Relaxed structures from a DFT study of a Si dangling bond (backed by two Si and one Ge) near the interface of HfO2/SiO2 on Si0.75Ge0.25(001) strained to Si

They can include metastable forms and reference structures, such as a clean host or a free molecule. Learned potentials proposed many of the starting structures, and made any amorphous part.

A reaction's end (Ge22H4Hf33O130Si100, charge +1, net moment 1 μB), relaxed in HSE06:
289
Lattice="10.8885 0 0 0 10.8885 0 1.0626 -0.3853 38.1647" pbc="T T T"
O 2.844 2.761 0.13
Si 4.048 3.857 0.225
O 8.317 8.137 0.178
Si 9.481 9.268 0.201
Si 1.596 1.744 0.331
Si 2.003 7.061 0.282
Si 4.073 9.395 0.279
Si 7.209 6.981 0.402
Si 7.499 1.799 0.488
Si 9.137 3.564 0.493
Si 0.251 8.138 1.504
Ge 2.83 0.055 1.56
Si 8.516 0.051 1.639
Si 5.679 2.775 1.62
Si 3.069 5.508 1.639
Ge 5.587 8.181 1.641
Ge 8.304 5.383 1.748
Ge 0.06 2.751 1.778
Si 4.298 1.376 2.938
Ge 1.556 4.215 2.987
Si 9.815 6.788 2.953
Si 1.517 9.519 2.975
Ge 7.02 9.617 2.966
Si 6.912 4.089 3.142
Si 4.331 6.803 3.111
Si 9.761 1.289 3.181
Si 5.612 0.041 4.384
Ge 2.93 2.737 4.364
Si 8.343 2.713 4.433
Si 0.195 5.503 4.442
Si 2.91 8.199 4.374
Ge 8.404 8.157 4.352
Si 5.647 5.473 4.519
Si 0.257 10.841 4.475
Si 1.565 6.85 5.748
Si 1.585 1.367 5.802
Si 6.974 1.366 5.752
Si 4.257 4.106 5.783
Si 9.73 4.093 5.78
Si 7.04 6.83 5.821
Si 4.283 9.547 5.767
Si 9.741 9.517 5.771
Ge 8.353 -0.001 7.143
Si 2.964 0.043 7.167
Si 0.207 2.732 7.162
Ge 5.609 2.716 7.153
Ge 2.901 5.479 7.168
Si 8.407 5.472 7.173
Ge 11.067 8.144 7.177
Si 5.656 8.195 7.166
Si 9.734 1.37 8.52
Si 1.537 4.101 8.549
Ge 6.997 4.121 8.538
Si 4.316 6.819 8.538
Ge 1.568 9.567 8.537
Si 4.287 1.368 8.587
Si 9.719 6.796 8.598
Si 7.004 9.532 8.561
Si 5.687 0.026 9.935
Si 11.03 0 9.914
Si 2.943 2.792 9.903
Si 5.626 5.468 9.949
Si 8.356 8.181 9.944
Ge 8.354 2.695 9.958
Si 11.092 5.445 9.951
Ge 2.96 8.174 9.96
Si 1.548 1.392 11.124
Si 9.699 4.114 11.281
Si 1.556 6.803 11.324
Si 6.98 6.828 11.281
Si 9.689 9.54 11.349
Si 4.374 9.557 11.284
Si 6.993 1.337 11.398
Si 4.303 4.111 11.356
Ge 2.952 0.104 12.512
Ge 11.051 2.651 12.552
Si 2.975 5.535 12.702
Ge 8.325 5.471 12.699
Si 11.088 8.175 12.678
Si 8.33 -0.032 12.797
Si 5.652 2.729 12.762
Ge 5.681 8.187 12.757
Ge 1.558 4.075 13.876
Si 1.638 9.586 13.866
Si 4.281 1.328 14.074
Si 9.759 1.308 14.061
Si 9.735 6.847 14.072
Si 6.974 4.098 14.156
Si 4.231 6.909 14.186
Ge 7.031 9.518 14.35
Si 2.629 2.501 15.232
Si 10.906 5.205 15.229
Si 0.539 0.166 15.295
Si 8.697 2.957 15.32
Si 3.25 8.767 15.35
Si 5.048 10.415 15.395
Si 5.834 5.752 15.456
Si 8.251 7.826 15.636
O 1.556 1.371 15.707
O 9.801 4.093 15.762
O 7.06 6.745 15.864
H 0.779 5.809 16.338
O 8.161 2.187 16.65
O 3.042 3.297 16.574
O 11.19 10.236 16.692
H 5.292 -0.046 16.801
O 2.47 8.649 16.812
O 5.116 5.402 16.868
O 8.898 8.063 17.12
Si 1.274 9.36 17.678
O 6.464 3.537 18.026
Si 2.578 3.377 18.125
Si 7.85 2.71 18.155
O 1.059 3.98 18.227
O 10.039 5.908 18.154
Si 5.31 4.639 18.276
Si 9.789 7.492 18.367
O 11.218 8.246 18.362
O 9.216 3.473 18.619
O 2.659 1.899 18.736
O 3.82 4.21 18.776
Si 10.493 4.486 18.81
O 1.961 10.266 18.821
O 7.45 1.496 19.112
O 5.947 5.556 19.443
Si 2.053 0.752 19.682
O 9.014 7.74 19.788
O 11.437 1.252 20.043
O 6.653 10.07 20.125
Si 7.518 0.54 20.404
O 10.703 4.715 20.377
O 9.112 0.253 20.592
O 2.918 0.573 21.022
Si 6.374 5.182 20.966
Si 10.374 1.021 21.213
O 7.812 4.523 21.239
Si 9.188 7.981 21.389
Hf 5.986 8.795 21.458
O 5.264 4.16 21.59
O 6.368 6.656 21.658
O 7.058 1.203 21.791
O 3.235 5.757 21.828
O 10.352 8.938 21.765
Hf 9.697 4.454 21.995
O 4.143 8.224 22.033
O 10.02 2.406 22.051
O 9.303 6.567 22.228
O 7.842 8.556 22.198
O 2.843 3.144 22.328
O 1.548 7.704 22.307
Si 3.874 4.368 22.354
O 11.025 0.271 22.492
Si 3.007 7.187 22.529
O 5.4 10.257 22.735
Hf 3.128 1.033 22.938
O 11.266 4.801 23.307
Hf 0.69 9.231 23.288
O 2.585 9.956 23.44
Hf 7.565 6.633 23.488
Hf 6.569 0.844 23.684
O 4.882 1.934 23.733
O 1.573 1.816 23.875
O 3.829 4.599 24.007
O 6.459 5.007 23.983
Hf 10.425 1.538 24.109
O 8.843 4.86 24.101
O 8.395 1.981 24.159
O 3.339 7.21 24.201
O 5.869 7.605 24.202
Hf 1.833 3.826 24.333
Hf 4.432 9.191 24.286
O 11.452 7.823 24.817
Hf 10.414 6.028 24.888
O 8.718 7.434 24.941
O 10.632 10.607 24.892
Hf 5.03 5.914 25.148
O 6.209 10.151 25.051
O 3.7 0.328 25.223
Hf 7.487 3.603 25.174
O 10.994 3.06 25.415
O 1.365 5.479 25.613
O 6.564 1.672 25.686
Hf 4.527 2.185 25.866
O 2.702 3.002 26.048
O 5.573 4.004 26.09
Hf 2.145 7.311 26.167
O 3.698 8.77 26.183
O 6.688 6.262 26.486
O 3.743 6.022 26.667
O 8.6 9.759 26.677
O 9.776 5.988 26.764
Hf 6.818 -0.254 26.912
Hf 8.291 7.573 26.94
Hf 10.518 10.422 26.945
O 1.448 0.767 27.017
O 1.27 9.114 27.03
O 7.974 3.746 27.069
Hf 3.01 10.465 27.067
O 9.921 1.45 27.2
Hf 0.926 2.705 27.314
O 4.681 0.893 27.506
O 6.499 8.813 27.72
Hf 6.5 4.911 28.054
O 1.927 6.89 28.224
O 9.966 7.923 28.178
O 7.251 1.13 28.34
O 10.376 3.904 28.361
Hf 8.862 2.489 28.535
O 2.232 3.775 28.478
O 4.898 3.671 28.627
Hf 3.367 5.46 28.647
O 8.016 6.164 28.704
Hf 9.948 5.85 28.9
O 5.206 6.388 29.004
O 2.762 9.704 29.028
O 10.613 10.318 29.027
Hf 0.823 8.502 29.13
Hf 5.585 1.872 29.354
O 0.912 1.858 29.522
Hf 5.763 8.324 29.547
O 7.286 3.454 29.567
O 5.392 10.469 29.802
O 3.724 1.496 30.061
O 11.053 6.93 30.273
O 9.254 1.857 30.427
Hf 2.349 2.959 30.357
O 2.884 5.097 30.534
O 7.374 8.207 30.535
Hf 10.883 0.475 30.737
Hf 3.598 10.353 30.675
O 9.534 4.631 30.919
O 0.9 9.348 31.04
O 4.407 8.469 31.057
O 5.851 2.477 31.404
Hf 7.921 3.224 31.551
O 1.941 0.834 31.764
O 1.061 3.674 31.823
Si 10.58 4.48 32.127
Si 7.709 8.401 32.098
O 3.508 3.378 32.219
O 7.072 4.907 32.249
Hf 11.155 7.85 32.287
O 9.877 0.084 32.437
O 2.393 7.202 32.42
O 9.167 7.84 32.366
O 7.459 9.944 32.484
Hf 2.511 5.176 32.606
Si 4.825 2.587 32.667
O 7.815 1.7 32.805
O 11.236 5.798 32.773
O 6.505 7.58 32.915
O 3.215 9.83 32.862
Si 8.409 0.237 33.082
Si 2.741 0.462 33.148
O 4.245 1.115 33.055
O 4.731 5.941 33.104
Hf 4.055 7.942 33.111
O 9.779 3.57 33.243
Si 6.377 5.931 33.246
O 5.423 3.3 34.01
O 11.193 8.693 34.094
O 1.92 0.771 34.469
O 2.435 5.186 34.576
O 8.266 0.05 34.709
O 7.186 5.834 34.665
Si 9.985 3.416 34.892
O 3.423 7.598 34.98
O 11.509 2.87 35.253
O 8.804 2.482 35.443
O 9.628 4.887 35.448
O 9.268 7.444 35.422
O 3.487 2.515 35.514
Si 5.11 2.772 35.528
Si 10.764 8.115 35.52
Si 1.954 1.941 35.592
Si 8.488 6.042 35.616
Si 2.447 6.437 35.587
Si 7.808 1.223 35.71
O 6.198 1.554 35.671
O 11.835 6.97 35.904
O 5.439 3.759 36.794
O 10.809 9.189 36.78
O 1.864 1.245 37.058
O 2.856 5.861 37.064
O 7.869 5.978 37.123
O 8.108 0.76 37.225
H 5.788 9.587 37.243
H 10.708 3.629 37.352
O 4.018 7.917 37.992

A reaction's end (Ge22H4Hf33O130Si100, charge +1, net moment 1 μB), relaxed in HSE06:
289
Lattice="10.8885 0 0 0 10.8885 0 1.0626 -0.3853 38.1647" pbc="T T T"
O 2.854 2.752 0.115
Si 4.056 3.849 0.229
O 8.324 8.128 0.167
Si 9.487 9.26 0.208
Si 1.605 1.736 0.332
Si 2.01 7.056 0.289
Si 4.08 9.384 0.279
Si 7.214 6.975 0.407
Si 7.508 1.793 0.493
Si 9.145 3.556 0.495
Ge 2.837 0.047 1.544
Si 0.257 8.129 1.499
Si 8.526 0.043 1.634
Si 5.687 2.766 1.613
Si 3.081 5.5 1.632
Ge 5.593 8.172 1.631
Ge 8.31 5.377 1.737
Ge 0.071 2.741 1.766
Si 4.308 1.363 2.932
Ge 1.566 4.205 2.983
Si 9.823 6.777 2.953
Si 1.529 9.509 2.967
Ge 7.029 9.607 2.961
Si 6.923 4.079 3.135
Si 4.344 6.793 3.107
Si 9.775 1.278 3.174
Ge 2.942 2.728 4.338
Ge 8.414 8.148 4.33
Si 5.622 0.03 4.362
Si 8.356 2.701 4.418
Si 0.212 5.495 4.423
Si 2.922 8.188 4.36
Si 5.66 5.462 4.509
Si 0.27 10.828 4.463
Si 6.983 1.355 5.736
Si 1.575 6.842 5.739
Si 1.607 1.355 5.783
Si 4.264 4.095 5.77
Si 9.748 4.082 5.763
Si 7.057 6.819 5.808
Si 4.299 9.534 5.753
Si 9.75 9.504 5.759
Si 2.982 0.029 7.144
Ge 8.361 -0.013 7.113
Si 0.229 2.717 7.13
Ge 5.617 2.704 7.122
Ge 2.914 5.473 7.144
Si 8.427 5.462 7.149
Si 5.671 8.181 7.145
Ge 11.076 8.131 7.153
Si 9.757 1.352 8.483
Si 1.553 4.09 8.524
Ge 7.009 4.109 8.507
Si 4.332 6.809 8.523
Si 7.019 9.516 8.543
Ge 1.585 9.551 8.514
Si 4.308 1.353 8.567
Si 9.735 6.782 8.586
Si 5.707 0.012 9.912
Si 11.039 -0.024 9.87
Ge 8.387 2.691 9.893
Si 2.961 2.78 9.869
Si 11.11 5.426 9.929
Si 5.649 5.459 9.915
Ge 2.975 8.163 9.934
Si 8.368 8.165 9.924
Si 1.532 1.398 11.073
Si 7.062 1.314 11.34
Si 4.331 4.092 11.317
Si 9.694 4.109 11.255
Si 1.583 6.78 11.301
Si 6.989 6.817 11.27
Si 9.718 9.514 11.325
Si 4.385 9.555 11.274
Ge 2.886 0.075 12.454
Ge 11.02 2.62 12.5
Si 5.748 2.734 12.678
Si 3.028 5.527 12.672
Ge 8.331 5.46 12.679
Si 11.101 8.134 12.652
Ge 5.676 8.177 12.743
Si 8.374 -0.05 12.772
Si 4.489 1.13 13.842
Ge 1.512 4.102 13.768
Si 1.642 9.539 13.854
Si 9.779 1.296 14.068
Si 9.742 6.828 14.069
Si 7.003 4.08 14.161
Si 4.256 6.881 14.193
Ge 7.097 9.479 14.325
H 3.921 2.205 14.888
Si 10.909 5.194 15.221
Si 0.567 0.132 15.264
Si 2.437 2.657 15.299
Si 8.714 2.936 15.33
Si 3.248 8.723 15.34
Si 5.086 10.313 15.319
Si 5.852 5.728 15.463
O 1.693 1.285 15.63
Si 8.271 7.798 15.639
O 9.841 4.057 15.769
O 7.077 6.72 15.884
H 0.826 5.754 16.323
O 2.879 3.409 16.624
O 8.173 2.188 16.669
O 11.224 10.265 16.694
O 2.478 8.646 16.806
O 5.113 5.375 16.867
O 8.904 8.083 17.119
Si 1.292 9.37 17.681
O 6.439 3.514 18.032
O 10.028 5.932 18.146
Si 7.839 2.709 18.171
Si 2.533 3.418 18.214
O 1.023 4.006 18.33
Si 5.31 4.637 18.291
Si 9.787 7.517 18.375
O 11.221 8.267 18.359
O 9.183 3.504 18.643
O 2.645 1.916 18.748
O 3.816 4.224 18.803
O 1.99 10.274 18.816
Si 10.445 4.527 18.858
O 7.449 1.492 19.123
O 5.958 5.554 19.446
Si 2.056 0.752 19.698
O 9.014 7.76 19.794
O 11.433 1.232 20.046
O 6.642 10.071 20.133
Si 7.513 0.536 20.418
O 10.645 4.786 20.414
O 9.107 0.25 20.6
O 2.923 0.579 21.032
Si 6.363 5.19 20.981
Si 10.369 1.019 21.222
O 7.792 4.517 21.261
Si 9.177 7.989 21.401
Hf 5.971 8.805 21.475
O 5.244 4.172 21.59
O 6.36 6.667 21.661
O 7.054 1.203 21.801
O 3.217 5.763 21.833
O 10.343 8.944 21.778
O 10.02 2.411 22.047
Hf 9.667 4.452 22.038
O 4.127 8.228 22.019
O 9.281 6.575 22.238
O 7.832 8.569 22.206
O 2.834 3.147 22.333
O 1.535 7.71 22.316
Si 3.859 4.376 22.362
O 11.019 0.275 22.503
Si 2.996 7.196 22.534
O 5.38 10.27 22.746
Hf 3.127 1.037 22.956
O 11.254 4.804 23.323
Hf 0.681 9.235 23.302
O 2.575 9.96 23.447
Hf 7.555 6.652 23.504
Hf 6.562 0.851 23.698
O 4.877 1.946 23.744
O 1.567 1.819 23.884
O 3.817 4.609 24.013
O 6.45 5.02 23.983
Hf 10.421 1.541 24.125
O 8.833 4.872 24.113
O 8.39 1.995 24.159
O 3.333 7.222 24.204
O 5.857 7.621 24.204
Hf 1.823 3.831 24.349
Hf 4.42 9.204 24.303
O 11.446 7.829 24.83
Hf 10.408 6.036 24.904
O 10.623 10.61 24.901
O 8.714 7.445 24.953
O 6.205 10.158 25.059
O 3.696 0.332 25.225
Hf 7.474 3.612 25.182
Hf 5.022 5.922 25.153
O 10.989 3.062 25.426
O 1.36 5.485 25.625
O 6.562 1.68 25.692
Hf 4.522 2.19 25.881
O 2.698 3.004 26.056
O 5.564 4.01 26.087
Hf 2.14 7.316 26.18
O 3.693 8.776 26.196
O 6.684 6.264 26.486
O 3.739 6.027 26.671
O 8.593 9.765 26.689
O 9.77 5.993 26.775
Hf 6.808 -0.251 26.925
O 1.442 0.77 27.019
Hf 8.285 7.58 26.955
O 1.266 9.117 27.039
Hf 10.511 10.424 26.959
O 7.968 3.751 27.073
Hf 3.002 10.469 27.083
O 9.915 1.453 27.206
Hf 0.922 2.707 27.331
O 4.68 0.889 27.509
O 6.495 8.811 27.724
Hf 6.497 4.916 28.062
O 1.929 6.897 28.233
O 9.96 7.929 28.189
O 7.248 1.135 28.345
O 10.371 3.909 28.366
Hf 8.858 2.494 28.544
O 2.23 3.779 28.484
O 4.897 3.669 28.622
Hf 3.363 5.463 28.656
O 8.008 6.172 28.71
Hf 9.941 5.851 28.916
O 5.204 6.388 29.008
O 2.756 9.713 29.038
O 10.609 10.323 29.034
Hf 0.818 8.504 29.142
Hf 5.586 1.877 29.365
O 0.911 1.861 29.52
O 7.285 3.461 29.572
Hf 5.761 8.324 29.557
O 5.395 10.471 29.805
O 3.723 1.499 30.06
O 11.053 6.928 30.277
O 9.255 1.864 30.431
Hf 2.347 2.96 30.365
O 2.888 5.095 30.539
O 7.373 8.206 30.54
Hf 10.883 0.478 30.746
Hf 3.603 10.357 30.684
O 9.533 4.639 30.918
O 0.89 9.349 31.047
O 4.404 8.472 31.058
O 5.847 2.483 31.405
Hf 7.919 3.229 31.562
O 1.939 0.836 31.762
O 1.056 3.676 31.824
Si 10.576 4.484 32.129
Si 7.707 8.4 32.105
O 3.503 3.376 32.224
O 7.068 4.912 32.249
Hf 11.153 7.852 32.302
O 9.872 0.088 32.439
O 2.392 7.202 32.422
O 9.165 7.839 32.368
O 7.458 9.944 32.483
Hf 2.51 5.176 32.617
Si 4.822 2.586 32.672
O 7.808 1.698 32.802
O 11.235 5.799 32.778
O 6.501 7.581 32.919
O 3.208 9.829 32.86
O 4.245 1.108 33.041
Si 8.405 0.237 33.086
Si 2.737 0.462 33.149
O 4.728 5.942 33.107
Hf 4.052 7.942 33.122
O 9.771 3.57 33.238
Si 6.375 5.932 33.253
O 5.425 3.296 34.011
O 11.19 8.696 34.1
O 1.917 0.771 34.467
O 2.435 5.185 34.579
O 8.262 0.048 34.709
O 7.186 5.834 34.667
Si 9.982 3.414 34.893
O 3.418 7.596 34.982
O 11.508 2.868 35.244
O 8.799 2.479 35.435
O 9.627 4.887 35.441
O 9.266 7.443 35.418
O 3.486 2.514 35.503
Si 5.11 2.77 35.534
Si 10.761 8.115 35.529
Si 1.954 1.94 35.595
Si 8.487 6.041 35.622
Si 2.443 6.433 35.597
Si 7.806 1.221 35.715
O 6.196 1.548 35.67
O 11.83 6.965 35.899
O 5.444 3.758 36.793
O 10.814 9.187 36.783
O 1.868 1.242 37.055
O 2.853 5.856 37.068
O 7.871 5.972 37.124
O 8.114 0.757 37.225
H 5.799 9.573 37.242
H 10.709 3.614 37.349
O 4.022 7.909 37.982
